Crystal record: Rb2AuF5 (P4/mmm)

Rb2AuF5 was built from Rb2CuF5 (P4/mmm; itself a constructed crystal) by replacing Cu by Au.

Structure relaxed by r2SCAN in our DFT code. Also run on that structure: PBEsol+SOC (VASP). Relaxed separately: the hybrid HSE06 (our DFT code) and PBEsol (our DFT code).

Computing times, on virtual CPUs of a shared AMD EPYC server
Method | k-points | One run
r2SCAN (our DFT code) | 7×7×10 | 82 s on 1 CPU
PBEsol (our DFT code) | 7×7×10 | 60 s on 1 CPU
PBEsol+SOC (VASP) | 7×7×10 | not given
MGGAC (VASP) | 7×7×10 | not given
r2SCAN+rVV10 (our DFT code) | 7×7×10 | 35 s on 1 CPU
HSE06 (our DFT code) | 7×7×10 | 42 s on 8 CPUs
One run is the wall time to compute the 8-atom cell from scratch, at fixed geometry with those k-points, plus any analysis of its bands, orbitals and charges, which differs between methods.

The cell's proportions changed by 32% as it relaxed. A machine-learned potential finds that this structure, once disturbed, distorts and gains at least 22 meV per atom.

The crystal is tetragonal (P4/mmm). Its primitive cell in POSCAR format:
Rb2AuF5
1.0
5.7814 0 0
0 5.7814 0
0 0 4.911
F Au Rb
5 1 2
Direct
0 0 0.5
0.2393 0.2393 0
0.7607 0.7607 0
0.7607 0.2393 0
0.2393 0.7607 0
0 0 0
0 0.5 0.5
0.5 0 0.5

Au has 6 F at 1.96 to 2.46 Å.

Property | r2SCAN | HSE06 | PBEsol | PBEsol+SOC
Band gap (eV) | 0.65 | 2.41 | 0.32 | 0.24
Formation energy (eV/atom) | −2.099 | −1.962 | −1.913 | n/a
Volume per atom (Å³) | 20.52 | 21.60 | 20.58 | n/a
Highest TO phonon at Γ (cm⁻¹) | 560 | 571 | 556 | n/a

In r2SCAN the gap is direct; the valence edge is mainly F p and Au d; the conduction edge is mainly Au d and F p. In VASP, PBEsol gives a band gap of 0.12 eV (while in our DFT code it gives 0.32 eV). Local-orbital PBEsol in the program SIESTA has no result, as it relaxes the crystal to another structure. The machine-learned potential SevenNet-l3i5 has no result, as it relaxes the crystal to another structure.

At 0 K, r2SCAN finds it unstable, with imaginary vibration at the zone centre (down to 38i cm⁻¹).